Relaxed structures: amorphous Si64B18Al13La5 oxide

A learned potential made each cell by melting and quenching, and DFT then relaxed it at 0 K.

A cell of the glass, with its volume free (Al4B6La2O64Si23), relaxed in r2SCAN+rVV10:
99
Lattice="11.5548 0 0 0 11.5548 0 0 0 11.5548" pbc="T T T"
O 10.11 9.973 0.085
O 7.854 2.459 0.456
La 1.829 4.229 0.554
O 10.094 0.981 0.709
O 0.832 11.367 0.699
O 5.545 1.336 0.957
O 3.524 11.033 0.97
O 7.958 8.995 1.177
O 3.813 7.722 1.312
O 5.975 10.284 1.333
O 2.712 2.286 1.358
Si 2.026 10.764 1.535
Si 4.989 11.531 1.545
B 6.901 9.454 1.885
O 1.723 9.301 2.032
O 2.058 5.075 2.585
Al 2.993 8.312 2.712
Si 2.097 1.969 2.767
O 0.544 2.457 2.752
O 2.187 0.212 3.023
O 4.772 0.226 3.174
O 6.857 9.061 3.2
O 9.05 10.5 3.545
B 2.388 5.667 3.719
O 2.784 6.986 3.849
O 9.848 3.449 3.894
O 3.494 9.529 3.944
Si 3.538 11.12 3.929
O 9.282 7.87 4.006
Si 8.253 9.145 4.032
O 2.84 2.514 4.101
Si 11.13 2.47 4.098
O 10.836 0.888 4.272
Si 9.616 11.47 4.744
O 2.346 5.026 4.989
O 0.256 7.487 5.057
Si 9.189 4.241 5.211
Si 10.224 7.229 5.194
O 0.585 3.022 5.277
Si 2.158 3.405 5.303
O 7.578 4.629 5.251
O 9.989 5.642 5.296
O 8.469 0.825 5.356
O 3.312 0.061 5.496
O 7.823 9.335 5.597
O 10.193 10.389 5.855
La 2.112 7.472 6.134
B 2.851 10.744 6.34
O 9.507 3.263 6.414
O 5.363 3.983 6.646
Si 6.7 4.899 6.608
O 9.785 7.928 6.611
Si 9.124 9.405 6.596
O 2.879 3.121 6.7
Al 8.811 1.723 6.805
O 6.238 6.467 6.792
O 2.386 9.813 6.999
O 10.143 0.902 7.605
Si 4.264 3.202 7.58
O 7.351 1.82 7.679
O 4.745 1.674 7.875
O 7.64 4.584 7.89
O 4.124 7.494 7.882
O 8.637 9.872 8.047
Si 5.751 7.123 8.211
O 6.21 11.069 8.36
Si 6.18 1.144 8.477
B 8.64 5.205 8.556
O 6.455 8.515 8.565
O 1.952 7.14 8.663
O 8.638 6.546 8.753
Si 7.212 9.904 8.838
B 3.24 7.549 8.946
O 3.991 3.984 8.952
Si 10.56 1.244 9.07
O 9.646 4.457 9.087
O 11.537 2.573 9.203
O 5.755 6.101 9.43
O 10.825 7.31 9.413
B 9.497 7.242 9.587
O 9.22 1.673 9.929
Si 10.885 3.891 9.883
Al 0.761 6.697 9.928
O 11.252 0.069 9.962
O 6.261 1.465 10.057
O 0.539 4.943 10.101
Al 4.902 4.811 10.198
O 3.652 7.951 10.18
O 7.685 10.142 10.378
O 8.89 7.841 10.65
O 5.68 3.723 11.274
O 3.682 5.548 11.284
Si 8.68 9.271 11.324
Si 6.322 2.282 11.436
O 10.374 3.467 11.412
Si 9.326 2.173 11.469
O 1.585 6.949 11.465
Si 3.215 7.11 11.525
Si 10.936 11.346 11.531

A cell of the glass, with its volume free (Al5B7La2O65Si22), relaxed in r2SCAN+rVV10:
101
Lattice="11.3514 0 0 0 11.3514 0 0 0 11.3514" pbc="T T T"
Si 8.322 9.078 0.096
O 6.424 2.497 0.197
La 5.629 11.343 0.166
O 9.077 2.733 0.319
O 9.723 9.839 0.345
O 0.568 8.984 0.508
B 10.641 9.03 0.96
O 4.284 9.356 1.003
Si 7.782 2.173 1.157
O 7.556 0.625 1.381
Si 4.806 6.196 1.381
O 7.371 8.903 1.36
O 0.992 4.427 1.482
O 3.227 5.995 1.649
O 5.746 4.968 1.77
O 2.44 2.271 2.049
O 10.191 8.189 1.965
O 4.329 0.842 2.307
Si 1.799 5.638 2.263
O 7.616 3.183 2.422
O 5.238 7.426 2.484
Si 4.393 8.896 2.544
B 2.934 1.094 2.57
Si 1.338 3.289 2.629
O 0.993 6.914 2.699
Si 6.311 3.978 2.946
Al 6.912 8.242 2.852
B 5.173 1.523 3.213
O 5.147 2.878 3.22
Si 11.25 8.034 3.199
O 2.268 0.274 3.342
O 5.737 9.604 3.316
O 0.469 9.499 3.382
O 0.234 2.616 3.544
O 2.075 4.561 3.542
O 3.143 8.911 3.453
O 7.67 7.249 3.961
Al 1.944 10.067 4.023
O 5.944 0.81 4.051
O 6.66 4.814 4.247
O 10.619 7.537 4.597
Si 5.853 10.659 4.66
Si 7.233 6.124 5.031
Si 0.09 2.603 5.213
O 7.29 10.247 5.266
O 10.066 3.468 5.413
Al 2.018 4.915 5.353
O 3.569 5.621 5.526
O 4.589 10.45 5.561
O 0.769 6.042 5.675
B 11.323 7.098 5.696
O 11.333 1.122 5.789
O 1.389 3.367 5.815
O 1.893 9.885 5.752
O 8.554 5.654 5.851
O 6.018 6.672 5.937
Si 9.11 4.245 6.439
Si 4.488 6.509 6.513
Al 3.446 9.613 6.587
O 7.004 0.923 6.776
O 7.804 3.381 6.788
O 3.914 7.966 6.834
Si 7.691 10.789 6.776
O 11.184 7.849 6.877
La 0.166 10.756 7.121
O 9.222 10.659 7.151
O 5.282 3.009 7.311
Si 6.773 2.355 7.438
O 9.918 4.493 7.804
O 6.693 9.969 7.778
O 4.602 5.6 7.872
O 3.058 10.483 8.036
Si 4.498 4.06 8.302
Si 11.006 7.375 8.421
O 1.948 1.403 8.531
O 2.971 3.594 8.455
B 1.89 2.778 8.577
O 9.42 7.122 8.597
O 0.667 3.32 8.816
O 0.393 6.011 8.893
Si 11.009 4.55 8.975
O 7.16 7.654 8.972
O 7.038 2.205 9.052
Si 6.576 9.153 9.127
Si 2.763 0.148 9.233
O 0.179 8.689 9.232
B 8.423 7.404 9.455
O 5.239 4.014 9.76
O 5.13 9.267 9.793
O 1.546 10.727 10.077
O 3.957 0.627 10.176
Si 6.619 3.325 10.163
O 7.5 9.928 10.3
O 7.887 4.334 10.353
O 10.263 4.363 10.402
O 2.538 8.225 10.367
Si 1.254 9.158 10.398
B 9.095 3.817 10.818
O 8.69 7.632 10.784
Al 4.168 8.292 10.846
O 4.981 6.826 11.294

A cell of the glass, with its volume free (Al5B6LaO64Si23), relaxed in r2SCAN+rVV10:
99
Lattice="11.2128 0 0 0 11.2128 0 0 0 11.2128" pbc="T T T"
Si 8.489 9.034 0.204
O 2.606 7.609 0.26
O 9.774 9.985 0.28
O 4.483 4.432 0.36
O 8.916 2.157 0.539
Al 6.196 4.522 0.471
O 9.741 4.577 0.562
Al 2.361 9.215 0.625
O 2.184 2.973 0.713
O 0.872 9.998 0.762
O 3.728 10.15 1.007
O 6.686 2.7 1.085
Si 5.349 1.688 1.208
Si 3.444 3.743 1.365
B 8.041 2.521 1.491
O 7.989 8.573 1.674
O 5.707 0.348 2.024
O 6.779 5.164 1.959
Al 10.362 5.346 1.962
O 4.27 2.517 2.08
O 0.546 6.417 2.071
Si 4.659 10.321 2.278
O 2.892 4.886 2.379
O 5.535 9.004 2.584
O 8.354 2.82 2.779
Si 1.541 5.518 2.944
Si 7.03 8.567 2.953
O 0.361 4.272 3.11
O 9.132 5.756 3.083
Si 7.559 5.665 3.255
O 6.856 7.1 3.627
O 3.725 10.535 3.572
B 0.552 3.068 3.834
O 10.705 2.216 3.946
Si 9.089 2.189 4.085
O 7.656 9.509 4.086
O 8.454 0.731 4.199
O 1.765 2.864 4.347
O 1.994 6.167 4.37
O 10.277 10.166 4.38
O 7.206 4.918 4.74
Si 8.718 10.476 4.752
O 4.153 4.016 4.891
O 1.004 8.535 4.944
O 1.562 11.085 4.967
Si 3.207 11.087 4.982
O 3.742 1.367 5.179
Si 0.419 10.007 5.218
Si 3.127 2.874 5.282
O 8.684 2.925 5.452
La 5.008 6.003 5.492
Si 1.584 7.175 5.568
Si 8.174 4.355 5.967
O 9.479 5.295 6.034
O 3.709 10.078 6.143
O 2.999 7.55 6.303
O 9.637 7.94 6.262
O 8.578 10.342 6.383
O 0.544 6.467 6.571
O 6.234 7.506 6.689
O 2.618 3.067 6.803
Si 10.149 6.497 6.835
O 11.113 10.099 6.838
Si 9.604 9.327 7.102
Si 3.351 8.929 7.236
O 7.422 4.284 7.395
O 4.492 5.254 7.689
B 5.953 8.284 7.733
O 1.626 0.914 7.908
Si 2.645 2.121 8.116
O 4.629 8.554 8.111
O 2.107 9.315 8.138
O 4.136 1.525 8.395
B 3.582 5.75 8.39
O 9.759 6.395 8.398
Al 0.985 10.618 8.361
O 6.89 8.863 8.569
O 9.619 9.004 8.649
O 6.583 2.34 8.958
Si 7.416 3.733 8.965
O 2.647 6.34 8.98
O 5.98 10.999 9.071
Si 5.421 1.28 9.325
O 2.274 3.133 9.314
O 8.961 3.428 9.401
B 6.698 9.902 9.449
Si 9.96 7.604 9.482
O 0.137 10.675 9.827
O 0.239 7.608 9.992
O 6.832 4.713 10.097
Al 1.644 6.669 10.415
O 11.194 2.705 10.53
Si 1.392 3.498 10.604
O 8.864 7.626 10.671
O 7.274 9.843 10.693
Si 9.722 3.269 10.827
O 1.17 5.057 10.803
O 4.957 1.436 10.886
B 11.088 10.218 11.075

A cell of the glass, with its volume free (Al4B6La2O62Si22), relaxed in r2SCAN+rVV10:
96
Lattice="11.4886 0 0 0 11.4886 0 0 0 11.4886" pbc="T T T"
O 10.049 2.691 0.03
O 9.331 7.383 0.192
O 7.054 0.948 0.351
O 10.658 5.225 0.646
O 7.743 9.912 0.668
O 6.45 6.546 0.806
O 0.508 7.46 0.845
O 2.668 9.144 0.822
O 2.813 2.137 0.86
O 6.007 3.26 0.927
Si 1.046 9.007 0.88
Si 10.541 6.771 1.063
Si 4.168 8.667 1.141
O 4.103 7.149 1.747
B 8.442 9.706 1.827
O 9.783 9.706 1.795
B 2.914 2.653 2.133
Si 5.538 6.482 2.164
O 4.992 9.56 2.263
O 0.571 9.704 2.266
Si 5.557 3.437 2.465
O 10.123 6.84 2.611
O 4.14 2.708 2.738
O 1.784 3.102 2.715
O 5.356 5.016 2.73
B 10.785 9.849 2.778
O 7.703 9.583 2.988
O 6.219 7.453 3.279
Si 6.142 9.071 3.313
O 11.23 4.535 3.444
O 6.714 2.931 3.461
Si 10.765 6.053 3.884
Si 0.949 3.587 4.012
O 10.461 10.137 4.035
O 0.558 6.869 4.424
O 0.369 2.221 4.666
O 6.033 9.663 4.788
O 8.002 1.15 4.935
Si 7.069 2.461 4.967
O 9.593 5.875 4.963
O 3.609 6.674 5.026
O 1.8 4.444 5.07
Al 1.937 6.157 5.138
La 8.653 10.577 5.214
O 5.646 2.133 5.689
B 11.09 2.062 5.788
O 7.789 3.63 5.879
Al 9.324 4.513 5.933
O 10.35 3.117 6.277
O 11.061 0.855 6.415
Al 5.344 9.78 6.391
Si 3.831 7.023 6.57
O 4.588 11.311 6.61
O 2.114 6.886 6.926
O 4.422 8.441 6.923
Si 5.189 1.248 6.951
O 6.901 9.922 7.246
O 4.451 5.851 7.515
O 9.398 5.048 7.643
O 8.899 -0.001 7.675
O 6.592 1.023 7.863
O 4.221 2.148 7.856
Al 10.634 0.267 7.962
O 0.225 5.584 8.126
Si 7.408 11.107 8.186
La 8.497 2.805 8.301
Si 1.399 6.661 8.412
B 10.49 5.084 8.46
O 11.345 10.345 8.554
O 0.705 7.944 9.036
Si 4.152 5.646 9.104
O 10.459 1.522 9.208
Si 3.995 2.512 9.4
O 2.631 6.209 9.361
O 4.164 4.111 9.56
Si 11.277 9.158 9.602
O 10.284 4.44 9.662
O 9.713 8.642 9.71
O 2.509 2.006 9.779
O 7.366 10.843 9.76
O 5.296 6.426 9.909
O 7.372 2.974 10.128
O 7.524 7.823 10.213
O 5.049 1.801 10.39
B 8.857 7.958 10.541
Si 10.518 1.288 10.833
Si 6.13 7.366 10.919
O 0.404 9.643 11.021
O 0.961 3.633 11.076
Si 10.884 4.031 11.135
O 9.482 0.118 11.19
Si 1.715 2.187 11.169
Si 6.381 2.289 11.189
Si 7.903 11.222 11.229
O 0.564 1.036 11.298
O 5.127 8.611 11.301

A cell of the glass, with its volume free (Al5B7La2O67Si23), relaxed in r2SCAN+rVV10:
104
Lattice="11.4553 0 0 0 11.4553 0 0 0 11.4553" pbc="T T T"
O 10.549 2.274 0.095
Al 2.459 3.791 0.059
Si 9.079 8.299 0.074
Si 1.134 10.152 0.102
O 11.305 11.11 0.124
O 0.832 4.39 0.277
Si 5.531 0.297 0.502
O 10.32 7.258 0.454
Si 10.811 3.8 0.603
O 3.271 5.17 0.642
La 1.699 6.958 0.643
O 2.724 2.249 0.719
O 3.97 7.642 0.66
Si 10.674 0.893 0.956
Al 4.761 6.049 0.998
O 6.862 11.074 1.073
O 8.684 9.196 1.368
O 9.256 0.376 1.479
O 1.577 9.534 1.588
O 4.885 1.142 1.716
Si 8.198 10.678 1.871
Si 3.508 1.919 2.085
O 0.194 1.239 2.18
O 10.658 3.81 2.21
O 5.161 5.609 2.622
O 3.829 3.299 2.844
O 2.621 0.955 3.066
O 0.188 8.107 3.135
Si 1.26 9.332 3.18
O 8.302 4.075 3.374
Si 4.081 4.78 3.447
O 2.719 5.768 3.438
O 10.083 6.025 3.45
Si 1.058 0.782 3.45
Si 9.864 4.423 3.467
O 8.008 10.69 3.495
O 0.684 10.696 3.78
O 8.288 1.762 3.947
B 7.673 2.976 3.88
O 2.576 8.872 4
O 6.41 3.128 4.335
B 1.701 5.392 4.274
Si 10.995 7.089 4.26
O 1.573 4.049 4.444
Si 8.028 0.331 4.7
O 0.628 1.632 4.733
O 10.456 3.753 4.827
O 0.838 6.282 4.842
O 4.403 4.55 5.036
Si 0.459 3.158 5.194
O 10.21 7.855 5.394
Si 3.094 8.964 5.543
O 6.662 0.348 5.62
Si 5.694 3.772 5.625
O 4.753 9.076 5.606
O 9.261 0.145 5.766
B 4.748 7.873 6.315
O 3.367 7.486 6.386
O 6.619 4.808 6.451
O 2.141 9.768 6.515
O 5.426 2.505 6.613
O 0.782 3.222 6.756
O 5.782 7.232 6.853
Si 6.415 1.265 6.961
Al 9.828 7.596 7.053
Si 9.23 0.695 7.312
O 7.941 1.697 7.402
O 10.349 6.004 7.486
Si 5.975 5.78 7.59
O 10.573 1.469 7.761
O 8.463 8.32 7.89
O 4.538 5.196 8.035
O 10.822 8.844 8.045
Si 0.228 2.561 8.118
O 1.439 5.691 8.157
O 5.755 0.595 8.282
La 1.655 8.435 8.328
O 9.071 10.928 8.344
Si 11.347 5.395 8.559
Si 9.38 9.384 8.688
Al 3.04 5.351 8.84
O 7.026 5.865 8.822
O 1.515 1.895 8.869
O 11.101 3.828 8.95
O 3.834 1.608 9.189
B 2.739 2.379 9.235
B 5.122 1.156 9.36
O 2.807 3.726 9.72
O 3.49 9.455 9.705
O 3.031 6.843 9.784
O 5.843 7.959 9.832
O 11.129 6.271 9.964
Si 6.727 6.671 10.21
O 9.406 9.3 10.308
Al 4.249 7.999 10.404
O 5.714 1.188 10.601
O 1.011 8.807 10.695
B 3.494 10.407 10.682
O 8.07 7.183 10.967
O 2.351 11.076 11.018
B 10.321 6.132 11.065
O 5.933 5.735 11.243
O 9.804 4.925 11.441
O 4.613 10.521 11.446

A cell of the glass, with its volume free (Al4B6La2O64Si23), relaxed in r2SCAN+rVV10:
99
Lattice="11.0075 0 0 0 11.0075 0 0 0 11.0075" pbc="T T T"
O 4.158 0.705 0.041
O 5.585 9.537 0.201
O 1.154 3.818 0.42
Si 2.672 0.486 0.632
O 8.32 2.451 0.888
O 0.854 6.427 0.892
O 8.48 8.445 0.964
O 5.475 7.473 1.161
Si 5.814 5.867 1.392
B 5.653 8.814 1.358
O 2.496 10.042 1.377
O 10.844 9.509 1.504
Si 0.927 4.986 1.558
O 10.752 1.681 1.686
O 8.676 0.018 1.794
O 2.4 1.628 1.772
Si 9.14 1.558 1.924
Si 9.271 9.5 1.888
O 4.667 5.114 2.2
O 7.223 5.604 2.152
Si 1.206 9.718 2.325
O 10.567 4.642 2.363
O 5.849 9.417 2.539
Si 1.042 1.503 2.626
O 2.123 4.844 2.67
O 3.359 7.096 3.219
O 0.996 0.03 3.292
Si 3.494 5.454 3.269
O 1.455 8.493 3.284
O 9.017 2.247 3.435
B 7.416 6.019 3.418
O 9.126 9.171 3.496
Al 10.236 3.558 3.597
O 0.829 2.619 3.843
B 2.3 7.622 3.873
O 4.59 0.205 4.001
O 6.47 6.821 3.994
Si 5.679 10.028 4.001
O 8.486 5.601 4.118
O 7.123 10.662 4.459
O 3.81 4.986 4.758
Si 8.433 9.728 4.845
O 1.972 7.241 5.146
O 5.329 8.83 5.067
O 2.772 1.654 5.245
O 9.971 4.064 5.275
O 10.434 6.856 5.274
Si 4.218 0.99 5.375
Si 9.45 5.614 5.418
Si 6.427 7.677 5.362
Si 1.391 2.481 5.479
O 7.851 8.427 5.639
O 5.419 2.047 5.732
O 0.448 9.364 5.84
O 9.252 10.747 5.801
Si 0.609 7.78 5.896
O 0.216 1.503 6.039
La 8.517 2.042 5.971
O 1.626 3.918 6.089
Al 3.087 4.904 6.359
O 4.293 10.86 6.51
O 6.151 6.688 6.623
Al 10.883 10.818 6.572
O 6.738 3.958 6.698
O 8.624 5.708 6.804
Si 5.399 3.019 7.075
Si 7.096 5.473 7.236
O 4.099 3.836 7.278
O 0.802 7.341 7.433
O 3.245 6.286 7.473
O 2.99 8.866 7.635
Si 3.553 10.354 7.838
O 7.889 1.474 7.979
Si 2.289 7.429 8.068
O 2.545 0.539 8.192
O 0.017 0.09 8.284
O 5.645 2.099 8.383
B 6.792 1.423 8.758
O 6.782 5.602 8.778
Si 1.171 0.942 9.009
O 1.008 2.555 9.029
O 4.696 10.115 8.989
O 0.39 5.196 9.359
La 5.359 7.469 9.447
O 7.391 8.187 9.584
O 2.149 7.417 9.661
O 6.656 0.63 9.899
Si 0.368 3.732 9.986
O 10.142 7.748 10.007
O 7.58 3.799 10.14
B 7.256 5.167 10.156
Al 0.56 6.747 10.206
O 9.871 3.176 10.258
Si 5.315 10.863 10.315
O 1.507 0.492 10.535
Si 8.629 7.613 10.494
O 8.268 6.027 10.678
B 8.619 3.185 10.76
O 5.912 5.425 10.857
